Relaxed structures from a DFT study of interstitial O at the Σ9 (221)[1-10] symmetric tilt grain boundary in CsCl-type RuAl

They can include metastable forms and reference structures, such as a clean host or a free molecule. Learned potentials proposed many of the starting structures, and made any amorphous part.

A bicrystal and its third vector (Al72ORu72), relaxed in r2SCAN:
145
Lattice="6.328 6.328 -0.0029 -6.328 6.328 -0.0029 0 -0.0111 24.4828" pbc="T T T"
Al -0.002 2.814 -0.002
Ru -2.113 4.21 0.004
Ru 2.107 4.21 0.003
Al -4.221 5.722 0.006
Al -0.005 5.721 0.003
Al 4.219 5.721 0.001
Ru -0.001 10.538 0.001
Ru -4.221 7.876 1.265
Ru -0.002 7.878 1.264
Ru 4.216 7.878 1.264
Al -2.111 6.271 1.672
Al 2.107 6.269 1.667
Al -0.003 12.599 1.669
Ru -4.221 4.908 2.196
Ru -0.003 4.908 2.192
Ru 4.217 4.908 2.189
Al -2.11 3.624 2.654
Al 2.107 3.625 2.652
Al -0.004 9.952 2.651
Ru 0 2.117 2.942
Ru -2.114 8.445 2.936
Ru 2.107 8.448 2.933
Al -4.221 7.011 3.685
Al -0.003 7.014 3.677
Al 4.217 7.014 3.677
Ru -2.112 5.638 4.169
Ru 2.107 5.641 4.163
Ru -0.002 11.966 4.166
Al -0.002 4.193 4.647
Al -2.112 10.521 4.641
Al 2.107 10.524 4.651
Ru -2.113 2.82 5.095
Ru 2.107 2.819 5.095
Ru -0.001 9.148 5.092
Al 2.107 7.78 5.549
Al -0.001 1.45 5.559
Al -2.113 7.778 5.553
Ru -4.221 6.327 6.115
Ru -0.004 6.333 6.1
Ru 4.218 6.333 6.1
Al -2.109 4.878 6.662
Al 2.107 4.892 6.651
Al -0.005 11.206 6.659
Ru 0 3.513 7.127
Ru -2.114 9.841 7.121
Ru 2.107 9.841 7.134
Al -2.104 2.136 7.575
Al 2.107 2.139 7.578
Al -0.01 8.464 7.572
Ru -2.118 7.011 8.047
Ru 2.107 7.041 8.043
Ru 0.004 0.683 8.052
Al 0.014 5.665 8.524
Al 4.2 5.665 8.521
Al -4.221 5.63 8.557
Ru 2.107 4.232 9.249
Ru -2.094 4.212 9.291
Ru -0.02 10.54 9.289
Al 0.026 2.695 9.561
Al -2.14 9.024 9.556
Al 2.107 9.036 9.59
Ru -4.221 7.736 10.038
Ru -0.009 7.75 10.028
Ru 4.223 7.75 10.028
Al -2.141 6.407 10.55
Al 2.107 6.378 10.518
Al 0.026 0.079 10.556
Ru -0.124 4.772 10.926
Ru 4.337 4.772 10.923
Ru -4.221 4.774 10.991
Al 2.107 3.479 11.852
Ru -0.002 2.121 12.232
Al -4.221 6.944 12.245
Al -0.032 6.926 12.224
Al 4.245 6.926 12.224
Ru -2.112 8.449 12.226
Ru 2.107 8.394 12.231
Al -2.135 3.492 12.362
Al 0.021 9.82 12.358
O 2.107 4.709 13.304
Ru -0.062 4.75 13.502
Ru 4.276 4.75 13.499
Ru -4.221 4.781 13.517
Al -0.006 0.04 13.914
Al -2.109 6.368 13.909
Al 2.107 6.449 13.95
Ru -0.005 7.741 14.429
Ru 4.219 7.741 14.429
Ru -4.221 7.703 14.451
Al 0.013 2.674 14.907
Al -2.128 9.002 14.901
Al 2.107 9.047 14.906
Ru -2.091 4.201 15.201
Ru -0.023 10.529 15.198
Ru 2.107 4.154 15.34
Al -4.221 5.619 15.948
Al 0.002 5.637 15.937
Al 4.211 5.637 15.934
Ru -0.009 0.667 16.426
Ru -2.105 6.995 16.42
Ru 2.107 7.019 16.42
Al -2.105 2.123 16.905
Al -4.221 8.409 16.917
Al -0.01 8.451 16.902
Ru 0.014 3.492 17.361
Ru -2.128 9.82 17.356
Ru 2.107 9.82 17.361
Al -2.103 4.859 17.823
Al -0.011 11.187 17.82
Al 2.107 4.892 17.865
Ru -4.221 6.293 18.374
Ru -0.006 6.316 18.369
Ru 4.22 6.316 18.369
Al 0.001 1.425 18.926
Al -2.115 7.753 18.92
Al 2.107 7.75 18.929
Ru -2.108 2.795 19.394
Ru 2.107 2.794 19.399
Ru -0.006 9.123 19.391
Al -0.001 4.177 19.838
Al -2.113 10.505 19.832
Al 2.107 10.491 19.843
Ru -2.113 5.613 20.319
Ru 2.107 5.617 20.332
Ru -0.001 11.941 20.316
Al -4.221 6.989 20.799
Al -0.004 6.986 20.798
Al 4.218 6.986 20.798
Ru -0.005 2.096 21.543
Ru -2.109 8.424 21.538
Ru 2.107 8.419 21.544
Al -2.114 3.6 21.836
Al 2.107 3.599 21.837
Al 0 9.928 21.834
Ru -4.221 4.886 22.299
Ru -0.003 4.883 22.298
Ru 4.217 4.883 22.295
Al -2.112 6.248 22.815
Al 2.107 6.247 22.823
Al -0.002 12.576 22.812
Ru -4.221 7.852 23.215
Ru -0.002 7.852 23.217
Ru 4.216 7.852 23.217
Al -2.112 9.131 24.476
Al 2.107 9.129 24.467

A bicrystal and its third vector (Al24ORu24), relaxed in r2SCAN:
49
Lattice="4.2186 0 0 2.1093 6.328 -0.0065 0.0002 -0.0251 24.6098" pbc="T T T"
Ru 2.108 4.21 0.007
Al 4.218 5.725 0.006
Ru 2.109 1.555 1.27
Al 2.109 6.274 1.674
Ru 4.218 4.911 2.195
Al 2.109 3.628 2.658
Ru 4.218 2.121 2.942
Al 2.109 0.687 3.684
Ru 2.109 5.642 4.168
Al 4.218 4.198 4.65
Ru 2.109 2.821 5.098
Al 4.218 1.451 5.56
Ru 2.109 0.009 6.11
Al 2.109 4.891 6.654
Ru 4.218 3.513 7.124
Al 2.109 2.139 7.59
Ru 4.218 0.703 8.059
Al 4.218 5.654 8.536
Ru 2.109 4.216 9.222
Al 4.218 2.708 9.592
Ru 2.109 1.411 10.061
Al 4.218 0.047 10.551
Ru 4.218 4.792 10.95
Al 2.109 3.465 11.903
Al 2.109 0.606 12.288
Ru 4.218 2.087 12.283
O 2.109 4.665 13.439
Ru 4.218 4.704 13.566
Al 4.218 0.104 14.047
Ru 2.108 1.362 14.53
Al 4.218 2.654 15.019
Ru 2.108 4.122 15.46
Al 4.218 5.613 16.041
Ru 4.218 0.64 16.536
Al 2.108 2.067 17.033
Ru 4.218 3.465 17.487
Al 2.108 4.844 17.987
Ru 4.218 6.281 18.49
Al 4.218 1.395 19.047
Ru 2.108 2.761 19.524
Al 4.218 4.142 19.965
Ru 2.108 5.584 20.454
Al 2.108 0.626 20.928
Ru 4.218 2.064 21.662
Al 2.108 3.569 21.965
Ru 4.218 4.852 22.429
Al 2.109 6.222 22.945
Ru 2.109 1.495 23.347
Al 4.218 2.79 24.574
